Relaxed structures: amorphous SiO2/HfO2 with an oxide layer of 75% Ag and 25% Ba

Each slab has the added oxide between SiO2 below and HfO2 above. Learned potentials melted, quenched and relaxed it. DFT then relaxed only its middle, for up to 12 steps.

A slab (Ag6Ba2Hf24O101Si24), relaxed in r2SCAN:
157
Lattice="10.5 0 0 0 10.5 0 0 0 28" pbc="T T F"
O 3.771 7.743 5.037
O 9.585 5.311 5.141
O 9.933 0.17 5.315
O 9.465 2.635 5.264
O 1.26 6.575 5.314
O 5.697 9.625 5.318
O 1.648 9.165 5.415
O 7.476 1.032 5.678
Si 2.315 7.725 5.733
O 9.752 8.157 5.694
O 6.062 6.858 5.808
Si 5.131 8.196 5.824
Si 10.224 6.617 5.879
Si 9.016 1.282 6.031
O 4.958 1.707 6.014
Si 0.182 9.459 6.031
Si 6.038 0.501 6.141
Si 9.757 3.975 6.069
O 5.662 4.224 6.383
O 0.708 3.971 6.786
Si 4.71 3.021 6.952
O 3.136 3.356 6.98
Si 5.891 5.716 6.982
O 8.655 4.036 7.257
O 2.402 7.455 7.343
O 4.741 8.423 7.395
O 9.818 6.382 7.45
O 0.458 9.829 7.607
O 6.136 0.165 7.7
O 9.345 1.273 7.652
Si 1.774 3.389 7.851
O 4.539 5.926 7.874
O 7.151 5.95 7.971
Si 8.667 5.42 8.091
Si 3.788 7.325 8.15
O 1.317 1.88 8.282
Si 0.189 0.711 8.441
O 5.104 2.772 8.497
Si 5.583 1.223 9.008
O 2.131 4.424 9.1
O 9.104 5.035 9.588
O 3.306 7.087 9.662
O 4.318 0.657 9.923
O 10.313 0.397 9.962
O 6.826 1.509 10
Si 2.706 5.617 10.105
Ag 8.605 6.857 10.428
O 1.288 6.013 10.78
Ag 7.382 10.226 10.882
O 2.08 10.184 10.997
Si 3.207 0.888 11.165
O 2.442 2.269 11.197
Ba 0.172 3.419 11.222
O 3.759 5.12 11.225
O 0.196 8.481 11.194
Si 0.495 10.082 11.218
Ag 6.147 2.791 11.563
O 7.859 8.39 11.637
O 5.939 6.623 11.806
Si 0.87 7.16 11.848
O 10.227 0.361 12.44
Si 4.861 5.531 12.366
O 3.875 0.47 12.641
O 10.366 6.247 12.732
Si 7.011 7.515 12.674
O 2.14 7.599 12.698
O 5.47 4.182 12.996
O 7.9 6.339 13.454
O 4.278 6.399 13.616
O 0.285 2.531 13.813
Si 0.218 0.908 13.934
O 6.612 8.478 13.929
Si 9.414 6.749 13.966
Si 3.04 7.38 14.029
O 1.599 0.098 14.066
Si 3.221 10.454 14.053
O 9.513 8.333 14.15
O 3.548 8.884 14.368
Ag 1.562 4.266 14.688
Ag 4.406 3.334 14.796
Hf 8.037 9.488 14.98
O 2.324 6.488 15.147
O 9.686 0.49 15.16
Ag 9.235 3.57 15.191
O 9.782 5.857 15.234
O 3.639 0.883 15.301
O 6.903 0.547 15.41
Ba 6.205 6.338 15.919
O 8.038 8.36 16.592
O 4.232 4.922 16.727
O 1.091 4.804 16.944
O 4.708 2.495 16.994
O 8.159 2.637 16.978
O 4.264 7.648 16.96
Hf 6.407 1.332 17.149
O 1.158 1.944 17.073
O 1.028 7.456 17.147
O 8.135 5.391 17.197
Hf 2.797 6.224 17.21
Hf 3.134 1.134 17.26
Hf 9.705 1.218 17.338
Hf 9.987 6.067 17.312
O 4.981 0.034 17.769
O 7.861 0.263 18.085
O 10.145 9.938 18.075
O 2.588 9.944 18.158
Hf 4.479 8.762 18.529
Hf 8.165 8.867 18.545
Hf 1.153 3.561 18.574
Hf 4.599 3.883 18.557
Hf 7.924 3.98 18.632
Hf 1.094 8.714 18.625
O 2.781 4.86 18.846
O 6.199 4.986 18.802
O 9.933 4.743 18.852
O 9.921 2.217 19.043
O 2.921 2.289 18.995
O 6.379 2.436 19.011
O 9.723 7.529 19
O 6.361 8.045 18.961
O 2.833 7.53 19.09
O 1.086 3.509 20.705
O 4.592 3.508 20.699
O 8.09 3.509 20.702
O 1.091 8.76 20.715
O 4.593 8.761 20.715
O 8.094 8.763 20.716
O 1.09 0.982 20.902
O 4.591 0.981 20.902
O 8.091 0.982 20.909
O 1.092 6.234 20.903
O 4.592 6.234 20.898
O 8.091 6.237 20.904
Hf 2.841 2.098 21.185
Hf 6.34 2.097 21.187
Hf 9.84 2.1 21.191
Hf 2.842 7.351 21.196
Hf 6.341 7.352 21.195
Hf 9.842 7.352 21.197
Hf 1.09 4.763 22.289
Hf 4.591 4.761 22.284
Hf 8.089 4.761 22.287
Hf 1.091 10.016 22.298
Hf 4.59 10.015 22.299
Hf 8.091 10.014 22.302
O 2.84 0.665 22.72
O 6.337 0.663 22.723
O 9.842 0.664 22.724
O 2.842 3.47 22.654
O 6.339 3.467 22.656
O 9.837 3.469 22.662
O 2.842 5.91 22.717
O 6.338 5.909 22.716
O 9.84 5.91 22.717
O 2.841 8.722 22.669
O 6.342 8.719 22.671
O 9.844 8.721 22.672

A slab (Ag6Ba2Hf24O101Si24), relaxed in r2SCAN:
157
Lattice="10.5 0 0 0 10.5 0 0 0 29" pbc="T T F"
O 0.125 0.099 5.303
O 0.422 7.996 5.36
O 2.744 9.601 5.51
O 8.546 9.056 5.606
O 8.246 1.367 5.727
Si 1.164 9.407 5.769
O 7.656 3.997 5.912
O 8.871 6.288 5.87
Si 9.131 0.048 6.01
Si 9.46 7.758 6.09
O 6.388 6.367 6.447
O 4.395 0.877 6.46
O 4.925 8.612 6.524
Si 7.702 5.45 6.646
Si 7.792 2.586 6.717
Si 3.871 9.848 6.695
O 3.899 6.18 7.167
Si 5.206 7.167 7.208
O 3.931 3.467 7.271
O 6.352 2.299 7.371
O 1.158 9.436 7.38
Si 4.771 2.083 7.503
O 9.299 10.493 7.639
O 9.624 7.905 7.726
O 8.867 2.793 7.928
Si 3.706 4.853 8.103
Si 10.282 9.322 8.186
O 7.91 5.144 8.252
O 3.472 9.816 8.282
O 2.251 5.004 8.802
O 5.641 7.363 8.773
O 4.45 1.598 9.016
Si 8.786 3.986 9.039
O 4.881 4.885 9.201
Ag 7.1 10.169 9.329
O 10.242 4.614 9.522
Si 3.984 0.14 9.598
O 10.448 9.445 9.744
Si 1.119 5.4 9.967
Si 5.302 6.25 9.987
O 8.161 3.193 10.26
O 0.587 6.96 10.374
O 5.192 9.923 10.359
O 2.67 0.388 10.487
O 4.012 6.716 10.891
O 6.445 5.668 11.01
Si 0.201 8.438 10.996
O 1.962 4.973 11.3
O 7.988 0.675 11.448
Si 7.895 2.34 11.597
O 9.282 8.712 11.826
Si 1.986 0.15 11.93
O 1.355 9.108 11.898
O 0.795 1.272 12.007
O 6.417 2.921 11.95
Si 3.257 5.723 12.029
Si 6.092 4.527 12.184
O 4.472 4.627 12.347
Ag 4.655 9.192 12.418
Si 8.552 10.015 12.521
O 9.08 2.658 12.635
O 3.008 0.25 13.141
Si 10.3 1.721 13.217
O 2.774 6.433 13.349
O 7.045 4.827 13.434
O 7.302 9.503 13.376
O 9.563 0.252 13.575
Ag 3.777 2.182 13.654
Ag 0.765 5.066 14.196
O 6.765 7.136 14.296
O 0.498 2.488 14.401
O 9.256 6.182 14.411
Si 7.711 5.801 14.566
Si 6.636 8.722 14.66
O 5.065 9.01 14.732
O 4.27 3.724 15.071
Ba 4.375 6.396 15.398
Ag 3.997 0.225 15.637
Ba 9.989 8.249 15.664
O 7.312 5.232 16.018
O 7.494 8.966 15.998
Ag 9.854 3.055 16.052
O 2.11 4.84 16.137
Si 3.168 3.56 16.2
O 2.626 2.038 16.384
O 3.697 3.973 17.74
O 6.059 7.012 17.807
O 0.808 7.102 17.781
O 8.61 7.114 17.842
O 0.787 10.295 17.826
O 6.058 0.116 17.866
O 8.772 3.373 17.863
O 3.321 7.072 17.909
O 8.565 0.038 17.951
O 6.249 3.457 17.971
Hf 7.286 5.289 18.049
O 3.299 10.317 17.977
Hf 7.226 8.802 18.102
Hf 1.933 1.502 18.228
O 1.119 3.423 18.176
Hf 1.998 5.329 18.209
Hf 7.285 1.739 18.35
Hf 2.018 8.697 18.432
Hf 4.709 0.023 19.433
Hf 4.774 3.563 19.441
Hf 4.714 7 19.422
Hf 9.854 6.996 19.427
Hf 10.01 3.479 19.472
Hf 9.869 10.42 19.457
O 0.52 5.322 19.629
O 5.834 5.293 19.627
O 5.784 8.773 19.598
O 0.482 1.607 19.687
O 3.278 1.799 19.745
O 5.813 1.759 19.776
O 8.521 5.246 19.79
O 0.543 8.699 19.803
O 8.505 1.765 19.94
O 3.269 5.261 19.877
O 8.473 8.742 19.859
O 3.287 8.709 19.965
O 4.401 3.505 21.562
O 9.652 3.501 21.57
O 4.4 6.997 21.559
O 9.653 6.996 21.569
O 4.4 10.498 21.557
O 9.653 10.499 21.569
O 1.871 3.501 21.75
O 7.126 3.499 21.759
O 1.87 6.995 21.756
O 7.125 6.999 21.762
O 1.874 10.497 21.755
O 7.125 10.499 21.759
Hf 8.243 1.748 22.05
Hf 2.99 1.75 22.037
Hf 2.991 5.249 22.042
Hf 2.988 8.747 22.039
Hf 8.243 5.251 22.053
Hf 8.241 8.749 22.051
Hf 5.654 3.499 23.147
Hf 5.65 6.998 23.148
Hf 5.651 10.497 23.144
Hf 0.409 3.498 23.151
Hf 0.406 6.996 23.154
Hf 0.408 10.497 23.15
O 4.358 1.75 23.511
O 9.612 1.749 23.524
O 4.356 5.257 23.52
O 9.61 5.254 23.53
O 4.357 8.75 23.512
O 9.613 8.75 23.523
O 6.799 1.748 23.571
O 1.555 1.751 23.566
O 1.555 5.244 23.573
O 6.798 5.247 23.575
O 1.556 8.745 23.572
O 6.799 8.749 23.575

A slab (Ag6Ba2Hf24O101Si24), relaxed in r2SCAN:
157
Lattice="10.5 0 0 0 10.5 0 0 0 29" pbc="T T F"
O 7.008 1.477 5.442
O 7.602 4.289 5.475
O 7.91 9.407 5.528
O 3.692 1.853 5.642
O 3.615 4.779 5.743
O 8.846 6.849 5.701
O 2.352 7.379 5.818
O 5.194 10.15 5.846
O 0.074 8.82 6.051
O 2.514 9.981 6.144
Si 6.789 10.482 6.087
Si 7.038 2.917 6.212
Si 7.943 5.652 6.348
Si 9.007 8.393 6.253
Si 3.836 0.393 6.396
Si 3.943 3.288 6.397
Si 1.629 8.667 6.539
Si 2.973 6.073 6.565
O 6.534 6.389 6.66
O 5.534 3.272 6.753
O 1.665 5.462 7.316
O 8.116 2.613 7.378
O 2.869 3.189 7.627
O 4.109 6.675 7.571
O 8.678 5.124 7.712
O 6.96 10.434 7.707
O 0.127 3.354 7.93
O 8.649 8.45 7.852
O 3.984 0.674 8.002
Si 5.672 6.67 7.991
Si 1.584 4.051 8.095
Si 9.042 3.619 8.226
O 1.655 8.47 8.165
Si 7.398 9.168 8.628
O 6.181 8.06 8.687
O 1.37 0.495 8.755
O 5.913 5.393 8.959
Si 2.921 0.823 9.22
Si 1.511 9.476 9.39
O 1.832 4.334 9.665
O 8.883 3.63 9.831
O 3.029 9.847 10.016
O 7.729 9.593 10.096
O 2.869 2.033 10.258
Si 5.633 4.86 10.498
O 0.516 8.987 10.493
O 5.537 3.226 10.557
Si 1.975 3.256 10.863
O 4.273 5.661 10.984
Si 9.7 3.926 11.207
O 0.453 2.861 11.299
O 7.28 1.302 11.405
O 10.24 5.437 11.377
O 6.804 5.281 11.56
Si 7.801 10.261 11.586
Si 5.905 2.136 11.779
Ba 4.701 8.669 11.79
O 9.377 10.307 11.967
O 4.824 1.017 12.1
O 2.745 3.871 12.13
Si 0.159 9.306 12.076
O 2.022 6.433 12.205
Si 3.301 5.405 12.335
O 8.681 3.642 12.44
Si 0.419 6.307 12.619
O 10.231 7.812 12.579
O 6.937 9.341 12.556
Ag 2.929 0.693 12.905
Si 7.252 4.427 12.914
O 1.315 9.925 12.944
O 6.254 3.13 13.04
O 4.162 5.613 13.626
Ag 9.099 1.827 13.664
O 0.09 5.74 14.053
O 7.513 5.278 14.206
Ag 6.529 10.376 14.69
O 8.814 10.389 14.73
Ag 4.516 7.247 14.782
Ba 8.647 7.522 14.919
Ag 9.445 4.21 15.232
Ag 2.771 9.464 15.341
O 5.008 9.065 15.644
Si 10.032 0.081 15.745
O 0.193 1.563 15.712
O 0.486 9.24 15.711
O 6.998 7.186 17.278
O 9.541 10.442 17.338
O 6.894 0.269 17.387
O 7.005 3.684 17.42
O 1.745 3.793 17.413
O 9.747 3.81 17.424
O 9.734 7.138 17.431
O 1.745 7.154 17.441
O 4.413 0.362 17.523
O 4.541 3.725 17.476
O 4.51 7.081 17.48
O 1.589 0.22 17.612
Hf 5.672 8.99 17.616
Hf 0.634 2.094 17.709
Hf 5.824 5.438 17.812
Hf 0.604 8.855 17.816
Hf 5.778 1.985 17.873
Hf 0.602 5.476 17.885
Hf 8.357 7.23 18.933
Hf 3.091 0.232 19.007
Hf 8.308 0.168 18.957
Hf 3.178 3.735 18.969
Hf 8.393 3.694 18.951
Hf 3.178 7.197 18.979
O 7.236 8.944 19.106
O 2.059 2.038 19.213
O 7.278 5.472 19.209
O 7.259 1.946 19.269
O 9.797 1.929 19.288
O 2.034 5.463 19.305
O 2.052 8.911 19.251
O 4.588 5.442 19.443
O 9.808 5.445 19.442
O 9.777 8.939 19.415
O 4.55 8.954 19.352
O 4.565 2.014 19.477
O 3.408 0.215 21.101
O 8.658 0.198 21.101
O 3.409 3.709 21.095
O 8.658 3.698 21.095
O 3.408 7.217 21.098
O 8.658 7.201 21.099
O 0.688 0.208 21.297
O 5.938 0.206 21.294
O 0.687 3.705 21.297
O 5.937 3.706 21.291
O 0.685 7.21 21.298
O 5.937 7.209 21.293
Hf 4.822 1.956 21.58
Hf 10.073 1.955 21.582
Hf 4.826 5.457 21.576
Hf 10.075 5.455 21.581
Hf 4.821 8.958 21.583
Hf 10.071 8.957 21.585
Hf 2.158 0.21 22.688
Hf 7.407 0.201 22.685
Hf 2.163 3.708 22.683
Hf 7.41 3.7 22.68
Hf 2.16 7.211 22.685
Hf 7.409 7.201 22.683
O 3.459 5.461 23.049
O 8.702 1.949 23.053
O 1.013 1.96 23.113
O 3.456 1.964 23.056
O 6.261 1.954 23.108
O 8.707 5.445 23.054
O 1.018 5.46 23.108
O 6.265 5.454 23.105
O 8.702 8.946 23.059
O 1.011 8.963 23.114
O 3.454 8.962 23.058
O 6.26 8.954 23.111

A slab (Ag6Ba2Hf24O101Si24), relaxed in r2SCAN:
157
Lattice="10.5 0 0 0 10.5 0 0 0 29" pbc="T T F"
O 9.705 2.914 5.338
O 0.666 5.363 5.257
O 2.442 7.147 5.626
O 4.953 0.424 5.697
O 10.183 0.298 5.766
O 7.594 1.298 5.777
O 0.193 8.203 5.863
O 2.316 9.972 5.863
Si 9.18 1.547 6.115
Si 10.303 4.247 6.072
O 4.221 5.457 6.105
Si 0.956 6.766 6.08
O 5.508 2.968 6.232
O 4.506 8.368 6.325
Si 0.749 9.684 6.329
Si 6.073 1.426 6.379
O 6.653 5.391 6.37
Si 3.874 9.891 6.4
O 9.153 5.271 6.531
Si 3.725 6.947 6.562
Si 5.353 4.503 6.749
O 0.578 3.699 7.393
Si 7.882 5.614 7.375
O 9.308 1.839 7.714
O 0.909 6.389 7.679
O 6.154 0.969 7.945
O 7.91 7.113 8.026
O 0.769 9.697 7.962
O 3.804 10.355 7.964
O 3.369 6.848 8.159
O 5.13 4.514 8.37
Si 10.492 2.656 8.489
O 7.689 4.542 8.597
Si 4.909 0.551 8.914
O 1.204 1.643 8.867
Si 2.011 6.292 8.865
Si 0.886 0.08 9.306
Si 6.345 4.763 9.459
O 4.473 1.935 9.626
O 2.489 4.916 9.603
Si 7.799 7.219 9.651
O 10.05 3.472 9.807
O 6.457 6.316 10.037
O 9.137 6.43 10.041
O 9.956 10.324 10.033
O 1.225 7.072 10.075
O 5.183 10.041 10.16
Ag 3.632 8.173 10.3
O 7.886 8.699 10.325
O 2.007 10.081 10.353
O 6.373 3.632 10.58
Si 5.157 2.623 10.939
Si 10.4 6.726 10.991
Si 9.16 9.406 11.116
Si 2.76 4.502 11.197
Si 0.001 3.699 11.36
O 4.059 3.602 11.543
O 1.579 3.436 11.558
O 10.005 8.13 11.73
O 10.4 5.298 11.798
Si 5.127 10.447 11.811
O 5.799 1.461 11.878
Si 2.139 10.113 12.031
O 2.867 5.835 12.068
O 3.59 0.34 12.222
O 9.709 2.584 12.218
O 8.882 10.46 12.32
O 0.969 0.607 12.605
O 2.167 8.648 12.608
O 5.784 9.25 12.582
Ag 4.413 7.375 12.699
Si 9.93 1.104 12.947
Ag 2.819 5.27 14.125
Ag 6.972 8.42 14.347
O 9.728 1.316 14.496
Ag 1.982 8.029 14.797
O 4.468 7.839 14.941
Ag 5.558 6.066 15.203
Ba 7.336 2.055 15.439
Ba 1.728 1.956 15.453
O 6.49 4.374 15.836
O 2.702 4.277 15.853
O 3.149 9.91 15.907
O 5.982 9.883 15.888
Si 4.556 9.076 15.963
O 4.579 8.516 17.541
O 1.051 0.615 17.599
O 8.115 0.621 17.58
O 0.935 3.28 17.646
O 8.205 3.293 17.649
O 4.59 5.815 17.619
O 4.61 3.277 17.731
O 1.021 5.818 17.659
O 8.174 5.821 17.686
O 1.026 8.623 17.694
O 8.147 8.636 17.733
Hf 2.864 4.642 17.828
O 4.586 0.491 17.87
Hf 6.35 4.633 17.856
Hf 9.846 4.697 18.123
Hf 9.832 9.892 18.109
Hf 2.749 9.96 18.065
Hf 6.427 9.952 18.055
Hf 1.069 2.046 19.231
Hf 4.588 2.005 19.243
Hf 8.101 2.037 19.229
Hf 1.106 7.218 19.188
Hf 4.59 7.181 19.191
Hf 8.081 7.218 19.2
O 2.843 6.135 19.379
O 6.337 6.135 19.386
O 2.757 0.9 19.482
O 6.418 0.892 19.476
O 9.832 0.865 19.481
O 2.782 3.413 19.603
O 6.4 3.408 19.623
O 9.852 6.137 19.554
O 2.877 8.652 19.622
O 6.289 8.653 19.623
O 9.835 3.419 19.71
O 9.85 8.666 19.685
O 1.085 2.268 21.348
O 4.588 2.265 21.343
O 8.087 2.269 21.343
O 1.094 7.518 21.33
O 4.588 7.517 21.341
O 8.087 7.519 21.334
O 1.093 4.793 21.532
O 4.591 4.793 21.533
O 8.091 4.796 21.531
O 1.091 10.048 21.527
O 4.593 10.044 21.54
O 8.089 10.047 21.534
Hf 2.841 3.678 21.827
Hf 6.341 3.679 21.822
Hf 9.84 3.681 21.828
Hf 2.84 8.93 21.819
Hf 6.341 8.931 21.824
Hf 9.841 8.934 21.813
Hf 1.09 1.013 22.928
Hf 4.591 1.016 22.929
Hf 8.091 1.018 22.927
Hf 1.094 6.27 22.916
Hf 4.592 6.264 22.924
Hf 8.092 6.269 22.919
O 2.84 2.31 23.303
O 6.338 2.31 23.298
O 9.834 2.314 23.305
O 2.843 5.12 23.349
O 6.342 5.118 23.347
O 9.843 5.124 23.346
O 2.835 7.562 23.294
O 6.344 7.559 23.296
O 9.842 7.564 23.284
O 2.837 10.367 23.348
O 9.843 10.37 23.344
O 6.343 10.368 23.355

A slab (Ag6Ba2Hf24O101Si24), relaxed in r2SCAN:
157
Lattice="10.5 0 0 0 10.5 0 0 0 29" pbc="T T F"
O 9.567 7.525 5.181
O 6.724 8.22 5.159
O 1.742 6.793 5.636
O 4.538 7.1 5.68
Si 8.147 7.855 5.949
Si 5.357 8.448 6.098
Si 0.199 6.823 6.159
O 7.968 3.675 6.329
O 10.166 5.298 6.408
Si 3.17 6.574 6.409
O 4.016 9.436 6.44
O 6.979 1.038 6.621
O 5.403 3.307 6.609
O 3.407 5.007 6.66
O 8.493 9.266 6.731
O 7.877 6.436 6.793
Si 6.842 2.643 6.957
Si 8.683 5.002 7.015
Si 7.304 10.127 7.442
O 6.141 8.973 7.455
Si 4.506 4.257 7.576
O 0.11 7.643 7.561
O 3.148 7.397 7.813
Si 3.329 9.028 7.888
O 1.824 9.548 8.137
O 5.345 5.358 8.489
O 6.963 2.756 8.567
O 3.683 3.305 8.587
O 8.854 4.557 8.588
Si 0.592 8.653 8.725
O 7.638 0.006 8.969
O 9.391 1.949 9.214
O 4.172 9.455 9.204
O 10.077 9.801 9.208
Si 8.361 3.189 9.338
Si 9.032 0.413 9.749
O 2.166 5.301 9.876
Si 3.185 3.997 10.043
O 0.849 7.678 9.961
Si 5.532 5.726 10.056
O 5.426 7.331 10.098
Ag 2.563 0.712 10.165
Si 4.385 8.454 10.519
O 6.957 5.507 10.736
Si 1.807 6.644 10.738
O 4.457 4.749 10.784
O 2.601 2.792 10.886
O 8.214 3.365 10.946
O 3.095 7.605 11.047
O 9.002 0.377 11.344
O 4.968 9.458 11.627
Si 7.673 4.605 11.855
Ag 0.533 0.146 12.114
O 1.006 6.189 12.064
Ag 7.008 0.975 12.344
O 2.667 10.475 12.434
O 8.888 5.48 12.488
Ag 1.574 3.177 12.654
Si 4.149 10.139 12.884
O 6.668 3.951 12.973
Si 10.388 5.686 13.138
O 5.006 0.715 13.644
O 5.981 6.25 13.596
O 0.268 4.301 13.835
O 4.215 8.523 13.857
O 6.879 8.67 13.964
O 1.6 8.773 14.184
Si 6.117 4.737 14.346
O 10.254 6.881 14.262
Si 5.658 7.673 14.323
O 9.426 9.325 14.368
O 7.681 0.759 14.562
Si 0.171 8.383 14.843
Si 7.865 9.714 14.813
Si 2.941 8.385 15.029
O 4.68 4.54 15.133
Ba 9.313 2.556 15.189
O 7.298 4.464 15.414
Ag 2.798 3.447 15.495
O 2.883 6.867 15.512
Ag 5.468 1.502 15.683
O 5.509 7.214 15.85
Ba 8.291 6.692 16.058
O 3.434 9.437 16.111
O 7.563 9.242 16.318
O 0.328 8.428 16.419
O 0.977 3.171 16.491
Hf 4.108 5.893 16.768
O 6.09 2.297 17.675
O 9.067 2.772 17.921
O 5.748 5.147 17.896
O 2.198 5.298 17.893
O 9.129 5.261 17.993
O 9.199 0.048 18.109
O 1.989 0.094 18.063
Hf 0.357 3.993 18.124
Hf 3.685 9.354 18.096
O 4.474 7.375 18.242
O 9.058 8.007 18.189
O 5.587 10.173 18.16
Hf 7.307 3.757 18.298
Hf 7.498 9.361 18.344
Hf 0.345 9.116 18.427
O 2.167 8.124 18.579
O 3.852 2.323 19.422
Hf 5.584 1.321 19.461
O 0.571 2.491 19.457
O 7.078 7.695 19.506
Hf 2.207 1.276 19.65
Hf 9.182 1.397 19.571
Hf 5.611 6.308 19.585
Hf 2.005 6.403 19.596
Hf 9.045 6.568 19.599
O 7.33 2.507 19.858
O 0.246 7.652 19.895
O 7.44 0.01 20.033
O 7.344 5.145 20.008
O 0.36 5.165 19.983
O 3.8 10.303 20.036
O 3.807 5.507 20.136
O 0.314 10.471 20.096
O 2.086 1.115 21.72
O 5.597 1.116 21.717
O 9.091 1.122 21.717
O 2.094 6.364 21.712
O 5.589 6.367 21.715
O 9.089 6.37 21.712
O 2.091 3.835 21.908
O 5.59 3.837 21.905
O 9.09 3.842 21.912
O 2.089 9.087 21.91
O 5.59 9.089 21.914
O 9.089 9.092 21.909
Hf 0.342 4.954 22.195
Hf 3.84 4.953 22.195
Hf 7.339 4.956 22.195
Hf 0.339 10.207 22.201
Hf 3.839 10.201 22.2
Hf 7.34 10.208 22.202
Hf 2.09 2.368 23.303
Hf 5.591 2.37 23.299
Hf 9.09 2.369 23.304
Hf 2.089 7.615 23.298
Hf 5.589 7.616 23.301
Hf 9.089 7.62 23.297
O 0.337 1.074 23.678
O 3.842 1.073 23.67
O 7.344 1.075 23.677
O 0.341 3.517 23.727
O 3.841 3.515 23.726
O 7.338 3.518 23.724
O 0.342 6.323 23.666
O 3.84 6.321 23.67
O 7.339 6.324 23.669
O 0.338 8.765 23.725
O 3.837 8.763 23.729
O 7.34 8.765 23.727

A slab (Ag6Ba2Hf24O101Si24), relaxed in r2SCAN:
157
Lattice="10.5 0 0 0 10.5 0 0 0 29" pbc="T T F"
O 6.974 1.133 5.29
O 1.548 0.157 5.515
O 4.211 0.313 5.471
O 9.504 0.503 5.481
O 8.792 3.213 5.48
Si 8.408 1.641 5.879
O 10.424 8.464 6.008
Si 5.689 0.572 6.141
O 9.564 5.928 6.129
Si 2.854 0.858 6.187
Si 0.152 10.073 6.174
O 3.076 2.492 6.262
Si 8.686 4.574 6.426
O 7.142 5.053 6.407
O 6.045 9.573 6.636
Si 9.586 7.378 6.906
O 4.683 4.481 7.024
O 8.088 7.968 7.005
O 5.433 1.809 7.178
Si 4.251 2.934 7.323
O 8.391 1.663 7.514
Si 5.97 5.375 7.471
Si 6.633 8.383 7.548
O 5.741 6.997 7.55
O 2.651 0.529 7.797
O 0.215 10.229 7.81
O 0.504 2.255 7.852
O 9.149 4.119 7.92
Si 9.465 2.589 8.316
Si 1.196 0.878 8.431
O 10.138 7.206 8.439
O 3.826 2.789 8.863
O 6.43 4.784 8.907
O 6.766 9.087 8.99
O 9.22 2.398 9.881
O 1.146 0.813 10.012
Si 10.427 6.996 10.012
Ag 9.603 9.908 10.116
O 10.405 5.372 10.228
O 6.139 2.3 10.273
Si 6.253 3.954 10.288
Si 3.524 3.303 10.379
O 1.492 7.347 10.483
Si 6.246 9.278 10.492
O 5.048 10.373 10.513
O 2.066 3.903 10.668
O 4.721 4.361 10.75
O 9.391 7.781 10.931
O 5.723 7.855 11.012
Si 5.199 1.328 11.208
O 7.635 4.138 11.151
Si 8.845 3.043 11.316
Si 0.776 4.613 11.345
O 3.75 2.022 11.371
O 7.455 9.898 11.429
Ag 1.385 10.017 11.659
O 10.209 3.599 12.034
Si 1.906 7.193 12.073
O 8.406 1.797 12.219
O 3.516 7.088 12.252
Si 5.117 7.231 12.368
O 1.327 5.656 12.499
Si 7.464 0.557 12.639
O 5.835 5.8 12.585
O 5.918 1.095 12.655
O 1.215 8.31 12.986
Ba 8.957 7.904 13.523
O 5.589 8.224 13.582
Si 6.376 5.27 14.045
O 8.094 10.441 13.96
O 7.94 5.519 14.125
O 5.817 3.793 14.39
Ag 9.527 1.439 14.828
O 5.414 6.123 15.059
Ba 2.365 4.327 15.223
Si 5.585 7.739 15.187
Ag 9.165 4.338 15.525
O 0.486 2.835 15.819
Si 5.751 3.046 15.845
O 7.07 8.067 15.77
O 4.277 2.322 15.885
O 4.233 8.285 15.882
Ag 3.923 10.496 15.9
O 7.147 2.236 15.953
Ag 6.851 10.405 16.022
O 5.703 3.893 17.308
O 2.16 6.415 17.503
O 2.258 1.171 17.583
O 9.242 1.177 17.604
O 9.289 6.447 17.562
O 9.306 8.929 17.637
O 2.294 3.711 17.676
O 9.195 3.709 17.729
O 5.698 6.598 17.699
O 2.146 8.922 17.699
Hf 0.493 2.392 17.846
O 5.762 9.108 17.802
O 5.722 1.4 17.933
Hf 7.498 7.693 17.917
Hf 7.608 2.325 18.044
Hf 3.932 7.715 17.961
Hf 3.89 2.32 18.067
Hf 0.471 7.637 18.06
Hf 5.719 5.113 19.12
Hf 2.211 5.068 19.179
Hf 9.225 5.086 19.187
Hf 2.189 10.294 19.194
Hf 9.265 10.271 19.17
Hf 5.743 10.375 19.291
O 0.484 0.916 19.374
O 3.928 6.177 19.377
O 7.49 6.178 19.352
O 3.894 0.903 19.523
O 7.57 0.905 19.498
O 0.487 6.209 19.476
O 0.498 3.662 19.578
O 4.055 3.669 19.603
O 7.379 3.672 19.593
O 3.943 8.88 19.637
O 7.536 8.873 19.62
O 0.461 8.877 19.667
O 2.221 4.793 21.314
O 5.732 4.791 21.317
O 9.229 4.793 21.317
O 2.224 10.04 21.309
O 5.733 10.04 21.311
O 9.227 10.041 21.31
O 2.223 2.264 21.509
O 5.729 2.263 21.507
O 9.225 2.264 21.512
O 2.227 7.513 21.51
O 5.725 7.511 21.506
O 9.224 7.512 21.51
Hf 0.474 3.38 21.801
Hf 3.976 3.377 21.794
Hf 7.477 3.381 21.799
Hf 0.474 8.627 21.792
Hf 3.977 8.627 21.794
Hf 7.476 8.629 21.792
Hf 2.224 0.788 22.896
Hf 5.728 0.792 22.896
Hf 9.225 0.789 22.898
Hf 2.224 6.041 22.901
Hf 5.725 6.043 22.9
Hf 9.225 6.042 22.903
O 0.474 1.935 23.327
O 3.976 1.937 23.319
O 7.475 1.938 23.326
O 0.477 4.745 23.277
O 3.972 4.746 23.265
O 7.48 4.747 23.276
O 0.474 7.189 23.324
O 3.977 7.189 23.327
O 7.471 7.19 23.324
O 0.478 9.992 23.266
O 3.977 9.995 23.265
O 7.479 9.995 23.267
